Relaxed structures: amorphous B46N46H8 at 2.595 g/cm³

A learned potential made each cell by melting and quenching, and DFT then relaxed it at 0 K.

A cell of the glass, at a fixed density (B48H8N48), relaxed in r2SCAN+rVV10:
104
Lattice="9.1554 0 0 0 9.1554 0 0 0 9.1554" pbc="T T T"
B 6.824 0.876 0.122
B 8.064 4.897 0.122
N 3.623 8.018 0.183
N 5.388 0.651 0.411
B 2.661 9.149 0.418
N 7.111 2.349 0.503
B 2.634 2.43 0.505
N 7.741 8.818 0.525
B 8.685 2.447 0.568
N 5.687 6.64 0.783
N 9.117 3.914 0.927
B 0.562 6.823 1.022
N 3.13 1.204 1.071
B 1.413 4.483 1.107
B 4.558 1.527 1.174
N 8.185 5.98 1.208
B 4.596 7.535 1.175
N 2.523 3.572 1.321
B 8.92 9.121 1.257
N 0.06 1.377 1.495
N 1.61 5.841 1.497
B 6.949 6.72 1.547
N 4.906 2.869 1.738
B 6.384 3.075 1.678
N 0.633 8.094 1.797
B 3.784 3.847 1.931
B 8.397 4.698 2.227
N 7.125 3.927 2.523
N 4.618 8.064 2.49
B 2.436 6.136 2.605
H 4.569 5.721 2.68
B 0.523 1.431 2.814
N 3.724 5.145 2.76
N 6.923 7.405 2.812
H 3.854 8.642 2.82
B 5.925 8.422 2.944
B 1.202 8.234 3.121
H 6.639 4.223 3.361
N 0.101 4.988 3.512
N 6.274 0.52 3.56
H 8.547 2.865 3.576
N 2.107 7.127 3.63
N 0.817 0.369 3.729
N 0.386 2.633 3.72
B 1.043 3.962 3.901
B 7.779 7.286 3.901
B 3.604 4.746 4.241
B 8.972 6.187 4.238
B 5.162 0.769 4.402
N 2.373 4.093 4.526
N 3.822 0.295 4.688
B 0.603 1.456 4.837
B 7.138 0.522 4.953
N 4.727 5.246 5.049
B 1.96 6.838 5.148
N 7.655 8.192 5.129
B 3.121 1.381 5.269
N 0.533 6.759 5.444
N 6.479 3.393 5.518
B 6.066 4.788 5.453
N 8.255 1.503 5.581
N 1.813 1.802 5.592
B 4.391 6.581 5.645
N 5.823 0.986 5.705
B 2.53 3.222 5.784
B 8.959 7.96 5.843
N 3.905 2.469 5.931
B 7.803 2.942 5.916
N 6.983 5.782 5.873
N 5.256 7.658 5.907
B 4.744 9.045 6.03
B 5.453 2.486 6.138
N 3.004 6.671 6.129
B 6.664 7.269 6.088
H 0.844 3.678 6.582
N 0.198 8.844 6.862
H 6.398 0.638 7.12
B 8.49 0.948 7.076
B 7.658 5.864 7.14
B 8.893 3.526 7.159
B 2.056 3.79 7.275
H 3.105 9.151 7.286
N 4.045 0.397 7.393
B 3.962 2.035 7.43
B 3.132 5.922 7.419
N 7.267 7.19 7.54
H 4.559 4.529 7.617
N 5.272 2.703 7.703
N 7.148 0.533 7.783
N 8.661 4.979 7.819
N 1.972 5.137 7.838
N 9.146 2.139 8.024
N 4.442 5.496 7.97
B 0.754 5.809 7.969
B 0.866 8.338 8.039
B 1.363 1.582 8.11
N 2.5 2.542 8.171
B 7.484 8.325 8.335
N 1.599 0.254 8.639
B 6.259 3.204 8.625
N 0.706 7.07 8.646
B 4.483 9.035 8.724
N 6.572 4.563 8.911
B 5.544 5.651 8.873

A cell of the glass, at a fixed density (B48H8N48), relaxed in r2SCAN+rVV10:
104
Lattice="9.1554 0 0 0 9.1554 0 0 0 9.1554" pbc="T T T"
H 8.892 8.669 0.148
N 3.956 2.712 0.226
H 3.779 1.713 0.302
B 3.935 8.72 0.257
N 8.088 2.469 0.432
B 2.619 3.598 0.378
N 2.489 8.914 0.422
B 7.344 1.179 0.458
N 6.128 3.888 0.723
B 0.305 2.557 0.857
N 4.137 6.062 0.9
N 6.529 6.769 1.077
B 5.033 3.113 1.217
N 9.058 6.578 1.294
N 4.828 8.873 1.326
N 7.504 0.13 1.441
B 7.278 3.252 1.356
B 1.857 0.342 1.628
B 2.89 5.743 1.573
B 6.289 8.364 1.631
N 2.472 4.395 1.656
B 5.336 6.143 1.724
B 7.768 6.46 1.844
B 0.959 7.331 2.008
N 0.738 8.747 2.173
N 0.534 2.392 2.287
N 2.243 6.792 2.333
B 1.841 1.847 2.485
B 8.492 9.105 2.535
N 5.032 2.677 2.599
B 4.731 8.945 2.732
N 7.447 3.164 2.81
B 2.557 4.061 3.053
H 0.338 4.813 3.067
N 5.337 5.796 3.116
N 5.945 8.35 3.11
B 3.919 1.987 3.226
N 7.7 6.182 3.249
B 8.764 2.785 3.33
N 2.677 2.622 3.368
B 6.157 3.058 3.48
H 4.486 5.453 3.539
N 3.941 0.552 3.691
B 2.382 6.51 3.74
H 0.988 0.367 3.76
B 8.687 5.308 3.774
N 8.112 8.966 3.919
N 2.681 5.099 4.049
B 6.436 6.127 3.996
B 6.703 8.926 4.119
N 1.166 0.455 4.762
N 0.015 2.726 4.773
N 2.282 7.484 4.762
N 6.037 3.131 4.887
B 2.477 8.909 4.864
B 4.619 0.445 5.022
N 6.003 0.346 5.247
N 8.669 5.095 5.18
B 8.858 8.853 5.227
H 6.963 3.052 5.296
B 0.888 1.758 5.382
B 3.163 5.213 5.431
N 6.571 6.298 5.49
B 8.985 3.831 5.714
B 8.092 6.316 5.713
N 4.519 4.956 5.796
N 3.501 0.223 5.923
B 5.09 3.553 5.954
N 9.063 7.403 6.05
H 2.965 3.299 6.145
B 1.583 7.092 6.099
B 6.881 0.945 6.245
N 2.167 5.7 6.338
N 8.205 0.369 6.392
B 5.52 5.808 6.393
N 3.75 2.767 6.508
N 1.529 1.867 6.654
B 2.96 1.458 6.8
N 9.136 3.654 7.141
B 3.541 8.492 7.112
N 2.233 7.928 7.279
B 8.34 8.288 7.267
B 6.311 1.935 7.483
N 5.719 3.336 7.461
B 0.947 2.724 7.641
B 2.094 5.309 7.651
H 3.146 1.153 7.916
B 4.166 3.297 7.908
N 5.452 5.834 7.943
N 7.02 7.841 7.889
B 8.881 4.82 7.994
N 4.545 8.47 8.114
B 5.993 8.792 8.142
N 3.215 4.564 8.339
N 7.575 5.247 8.294
B 6.355 4.371 8.419
N 0.866 5.634 8.382
B 1.68 8.409 8.467
N 6.34 1.032 8.599
B 6.722 6.529 8.567
N 0.215 8.158 8.552
B 4.254 5.603 8.732
N 1.364 2.829 9.084
B 0.284 6.727 9.076

A cell of the glass, at a fixed density (B48H9N49), relaxed in r2SCAN+rVV10:
106
Lattice="9.1935 0 0 0 9.1935 0 0 0 9.1935" pbc="T T T"
N 6 4.039 0.146
B 5.857 5.486 0.073
H 7.296 1.795 0.329
B 0.088 8.414 0.254
B 4.441 0.116 0.387
B 2.457 1.462 0.367
B 2.073 3.805 0.392
N 2.64 6.775 0.372
B 1.188 6.092 0.619
N 6.832 6.417 0.656
B 6.381 7.812 0.845
N 6.896 1.956 1.265
B 6.124 3.287 1.304
B 9.138 3.936 1.323
N 0.03 7 1.284
N 1.355 4.658 1.421
B 8.029 6.074 1.405
N 0.569 0.084 1.472
N 4.723 0.879 1.566
B 3.355 6.847 1.657
B 6.118 0.737 1.756
B 0.979 1.461 1.829
N 2.46 1.548 1.82
N 0.046 2.548 1.955
N 6.74 8.674 1.973
N 4.451 5.998 2.059
N 8.185 4.816 2.194
B 9.15 8.256 2.239
H 2.08 8.382 2.229
B 8.02 1.931 2.263
B 3.68 1.281 2.473
B 4.442 4.57 2.488
N 2.888 7.835 2.521
N 5.664 3.765 2.571
B 1.868 4.447 2.933
N 3.265 4.102 3.072
B 6.84 4.472 3.193
B 5.235 6.522 3.179
B 7.862 8.866 3.176
N 7.803 1.264 3.5
H 3.381 3.245 3.608
N 6.444 5.911 3.568
B 8.827 4.816 3.717
B 3.413 8.014 3.801
N 3.915 1.442 3.914
N 1 4.371 4
H 4.788 1.911 4.149
B 7.461 6.721 4.145
N 4.694 7.496 4.117
N 7.684 3.777 4.342
B 8.332 2.365 4.369
N 8.695 6.129 4.378
N 7.399 8.161 4.466
H 6.454 8.523 4.559
N 2.653 8.712 4.792
B 3.114 0.848 4.949
H 3.637 5.376 5.088
N 0.34 2.382 5.211
B 0.867 3.81 5.519
B 4.845 7.053 5.483
B 1.484 8.173 5.461
N 0.442 9.101 5.624
B 0.972 1.253 5.749
B 9.117 6.091 5.765
N 4.034 5.892 5.881
B 8.245 8.541 5.858
B 7.424 4.094 6.01
N 1.43 6.85 6.132
N 2.614 1.465 6.245
N 2.044 3.957 6.446
N 8.888 4.612 6.393
N 7.32 0.294 6.526
B 3.086 3.003 6.464
N 6.466 5.226 6.457
N 4.483 3.432 6.629
N 8.312 7.122 6.637
N 5.716 7.615 6.588
B 5.462 2.369 6.705
N 6.882 2.726 6.656
B 4.979 4.935 6.747
B 2.825 6.526 6.74
B 6.91 6.575 6.66
B 5.991 9.133 6.658
N 4.971 0.928 6.892
B 7.723 1.592 6.976
B 3.549 0.485 7.255
N 3.398 7.884 7.408
B 0.559 7.096 7.479
B 2.207 4.943 7.57
H 0.188 0.649 7.814
N 8.899 1.561 7.782
B 9.096 4.692 7.916
B 4.831 7.448 7.935
N 0.765 5.786 8.294
N 4.824 5.943 8.265
N 1 8.253 8.297
B 0.294 2.569 8.537
H 6.327 3.625 8.467
B 2.443 8.126 8.587
B 3.392 5.757 8.672
N 3.18 0.422 8.836
N 2.994 4.4 8.756
N 1.63 2.484 9.038
N 8.782 3.772 8.957
N 5.303 8.27 9.133
H 8.144 8.622 9.092

A cell of the glass, at a fixed density (B50H9N49), relaxed in r2SCAN+rVV10:
108
Lattice="9.2477 0 0 0 9.2477 0 0 0 9.2477" pbc="T T T"
N 6.921 6.068 0.001
N 2.767 4.01 0.158
B 3.997 4.73 0.165
B 2.904 2.635 0.308
B 7.952 2.681 0.418
N 0.687 8.723 0.368
B 5.358 2.799 0.513
N 1.065 5.844 0.537
B 8.724 0.348 0.721
B 1.822 0.419 0.734
H 0.31 5.177 0.716
N 3.655 5.998 0.74
N 4.136 2.1 0.794
N 6.584 2.201 0.911
B 2.327 5.123 1.142
B 4.122 0.797 1.343
B 7.446 6.034 1.296
B 0.594 7.249 1.264
N 2.922 0.034 1.474
B 6.561 0.898 1.519
N 8.929 3.22 1.548
N 7.771 0.13 1.735
N 5.323 0.193 1.753
N 8.474 6.999 1.769
H 0.696 1.213 2.004
B 4.252 6.14 2.007
N 7.178 4.883 2.071
B 7.668 8.039 2.244
B 2.813 8.051 2.178
B 0.584 2.381 2.282
N 1.557 7.481 2.349
B 8.43 4.278 2.391
B 5.28 8.246 2.505
N 2.365 4.678 2.64
N 4.804 4.977 2.661
N 4.022 7.435 2.752
B 6.129 4.538 2.919
H 1.624 6.619 2.878
B 3.689 4.153 3.047
N 6.49 7.697 2.995
N 1.242 2.681 3.549
N 9.103 4.799 3.536
B 1.306 4.267 3.64
N 4.046 2.913 3.739
N 6.429 3.545 3.923
B 5.421 2.547 4.025
B 0.419 1.709 4.315
B 6.26 7.197 4.321
N 8.272 2.006 4.373
B 8.499 5.891 4.358
N 5.828 1.211 4.494
B 3.885 7.162 4.455
N 3.384 0.624 4.592
B 3.171 2.108 4.574
B 7.758 3.337 4.552
H 4.055 6.002 4.641
B 4.801 0.166 4.677
B 7.227 1.107 4.842
N 7.036 6.036 4.764
B 2.222 9.037 4.775
N 0.863 0.431 4.87
N 2.459 7.582 4.911
N 5.094 7.989 4.877
N 1.762 4.991 5.128
B 1.496 6.52 5.118
N 0.037 6.716 5.223
N 2.636 2.789 5.732
H 0.929 4.674 5.65
B 9.141 9.182 5.804
N 7.709 0.232 5.875
N 7.971 4.006 5.881
B 2.805 4.212 5.896
B 7.005 5.094 5.869
H 6.329 2.788 6.236
B 8.752 7.072 6.622
B 1.765 2.253 6.701
N 5.48 2.77 6.775
N 3.71 4.756 6.835
B 6.719 8.862 6.767
N 6.13 5.203 7.035
N 7.082 7.478 7.046
N 0.384 8.359 6.958
B 8.585 3.585 7.148
N 5.431 0.188 7.247
B 4.949 1.562 7.242
B 5.01 4.114 7.215
B 5.863 6.64 7.155
B 1.902 7.893 7.153
N 0.558 2.86 7.314
B 3.476 6.117 7.314
N 4.542 7.096 7.408
N 2.089 6.512 7.486
B 4.278 8.523 7.46
N 2.849 8.911 7.491
B 2.062 0.934 7.689
H 3.907 1.712 7.742
N 8.926 6.205 7.786
H 6.973 2.938 7.984
B 0.532 9.177 8.159
B 0.972 6.052 8.303
B 0.607 1.809 8.377
N 7.647 3.617 8.388
B 7.751 6.968 8.444
B 6.585 4.789 8.584
N 5.256 4.09 8.981
H 7.965 8.001 8.979
N 8.631 1.43 9.069
N 1.908 1.642 9.188

A cell of the glass, at a fixed density (B49H8N49), relaxed in r2SCAN+rVV10:
106
Lattice="9.2181 0 0 0 9.2181 0 0 0 9.2181" pbc="T T T"
N 6.274 4.999 0.068
B 6.952 6.312 0.068
B 0.474 6.942 0.092
B 4.046 1.454 0.179
N 3.402 7.908 0.212
N 5.331 0.72 0.31
H 1.898 0.839 0.297
N 8.352 6.313 0.449
B 7.099 3.925 0.538
B 3.872 6.564 0.525
N 1.397 0.1 0.816
B 5.602 8.552 0.76
B 6.156 1.744 0.893
B 2.656 3.434 1.063
N 9.027 1.879 1.346
N 3.69 2.425 1.25
B 2.458 8.301 1.361
N 1.427 7.089 1.545
N 8.015 4.159 1.563
B 0.32 0.611 1.736
B 8.45 5.507 1.667
H 1.811 6.159 1.795
N 4.339 6.227 1.862
N 2.562 4.466 2.13
N 6.076 2.154 2.222
N 5.581 8.262 2.2
B 8.669 3.008 2.274
B 3.913 4.977 2.326
B 4.667 2.532 2.517
B 5.475 6.821 2.503
B 0.342 7.431 2.488
N 3.129 8.807 2.68
N 9.098 8.82 2.653
N 8.783 6.295 2.879
N 4.852 4.165 3.028
B 4.487 8.778 3.135
B 7.216 2.298 3.223
N 0.45 3.61 3.243
B 1.774 4.044 3.268
N 6.383 6.034 3.32
H 1.398 1.754 3.381
B 6.226 4.62 3.414
B 7.658 6.675 3.684
B 8.064 9.021 3.681
B 2.337 9.09 3.875
N 7.389 1.004 4
N 4.173 2.195 3.953
N 1.775 1.277 4.209
B 8.608 3.226 4.153
N 7.047 3.644 4.202
B 4.188 3.7 4.317
N 2.585 3.845 4.522
N 7.682 7.841 4.497
B 2.862 2.275 4.695
N 4.636 9.065 4.66
N 1.924 8.125 4.817
B 4.7 1.326 5.121
B 2.467 6.807 5.089
N 3.917 6.658 5.231
B 0.695 1.279 5.301
B 7.022 1.084 5.354
N 9.06 2.519 5.41
B 6.29 3.349 5.561
N 4.906 4.152 5.566
N 1.492 5.83 5.58
B 4.362 8.067 5.627
B 2.215 4.605 5.741
B 8.369 8.282 5.698
N 5.922 1.869 5.779
B 4.855 5.682 5.809
B 0.898 8.621 5.766
N 3.445 1.964 6.076
N 7.766 0.312 6.424
N 1.191 0.66 6.622
B 8.473 2.943 6.649
N 0.059 7.596 6.598
N 5.843 6.23 6.708
B 0.854 6.451 6.726
B 4.03 3.412 6.755
N 7.212 3.564 6.79
N 2.822 4.298 6.937
H 6.616 5.607 6.931
H 7.006 0.071 7.069
B 2.526 1.37 7.11
N 4.451 8.21 7.132
H 1.952 2.56 7.207
B 9.027 0.84 7.346
B 5.501 7.327 7.605
B 6.345 2.99 7.811
N 9.137 2.341 7.907
N 4.943 3.372 7.958
N 1.391 6.15 8.15
H 2.123 6.886 8.116
B 1.27 2.827 8.178
B 3.653 8.721 8.243
B 2.466 4.894 8.278
N 3.162 0.897 8.352
H 7.704 8.903 8.62
N 8.545 0.268 8.715
B 4.951 4.614 8.722
N 3.767 5.408 8.893
N 6.141 7.517 8.932
N 7.004 2.527 9.132
N 1.83 3.666 9.12
B 8.415 1.843 9.216
B 0.409 8.603 9.164

A cell of the glass, at a fixed density (B48H8N48), relaxed in r2SCAN+rVV10:
104
Lattice="9.1554 0 0 0 9.1554 0 0 0 9.1554" pbc="T T T"
N 2.806 1.595 0.004
B 6.851 0.144 0.154
N 8.928 4.578 0.342
B 1.156 4.774 0.364
N 4.232 5.218 0.361
B 1.605 7.037 0.463
N 1.806 8.505 0.5
N 6.852 3.051 0.807
B 0.228 8.963 0.839
B 8.268 3.493 1.015
N 2.021 3.729 1.008
B 3.767 1.749 1.058
N 4.255 7.742 1.132
B 3.51 4.201 1.36
N 4.395 2.987 1.628
B 4.425 6.214 1.589
H 1.134 6.681 1.633
B 2.952 8.537 1.646
N 6.508 8.998 1.677
H 6.48 6.575 1.84
B 5.944 2.986 1.926
N 3.788 0.652 2.027
N 8.997 2.85 2.035
H 8.43 6.113 2.01
B 1.262 2.907 2.105
B 5.103 8.78 2.167
N 9.116 8.772 2.218
N 5.718 6.068 2.272
N 3.273 5.534 2.536
B 1.95 6.397 2.728
B 7.658 8.913 2.692
N 2.336 7.969 2.99
H 7.806 1.116 3.066
B 3.319 1.601 3.197
N 1.999 2.257 3.153
B 8.123 2.404 3.175
N 6.619 2.937 3.192
B 8.606 5.893 3.166
B 0.912 8.615 3.312
B 6.094 5.394 3.427
N 0.826 5.945 3.609
N 4.785 8.4 3.743
B 3.7 5.082 3.953
N 7.443 5.624 4.005
N 7.482 8.207 4.037
H 5.357 7.63 4.09
B 3.314 8.128 4.146
N 5.08 4.61 4.212
N 4.039 1.486 4.444
B 1.163 2.302 4.405
N 8.907 2.563 4.41
B 6.02 3.459 4.365
B 7.125 6.918 4.621
N 0.628 8.922 4.668
B 4.934 0.358 4.814
H 7.596 0.921 5.02
N 2.755 5.383 5.001
B 1.384 5.992 4.978
B 8.334 8.869 5.049
B 8.047 2.008 5.451
N 2.948 8.23 5.493
B 3.287 1.914 5.633
N 1.901 2.137 5.619
N 6.61 2.861 5.661
H 5.957 2.081 5.848
N 6.35 6.96 5.817
B 1.461 8.362 5.821
N 5.567 0.185 6.097
N 0.87 6.848 6.055
H 6.076 6.087 6.241
B 3.234 5.37 6.362
N 8.104 8.505 6.532
B 6.484 8.232 6.63
B 1.145 1.709 6.829
N 8.678 1.751 6.76
N 4.088 2.013 6.839
B 8.85 7.163 6.819
B 3.554 7.848 6.788
B 6.709 3.64 6.916
N 3.649 6.501 7.15
N 1.317 0.21 7.259
B 4.956 0.89 7.299
B 4.169 3.298 7.358
N 7.965 4.079 7.356
N 3.215 4.339 7.353
B 8.828 0.328 7.525
B 8.914 3.008 7.455
N 5.534 3.663 7.914
N 3.817 8.808 7.924
N 1.049 2.744 7.972
N 8.342 6.587 7.987
B 3.267 5.549 8.314
N 6.133 7.975 8.312
B 2.413 0.211 8.437
B 8.073 5.159 8.419
N 5.936 1.22 8.497
B 7.016 6.839 8.497
B 6.167 2.547 8.799
B 4.728 8.079 8.847
B 5.513 4.839 8.875
N 1.896 5.893 8.929
N 8.406 0.187 8.998
B 1.963 2.701 9
N 6.668 5.565 8.951
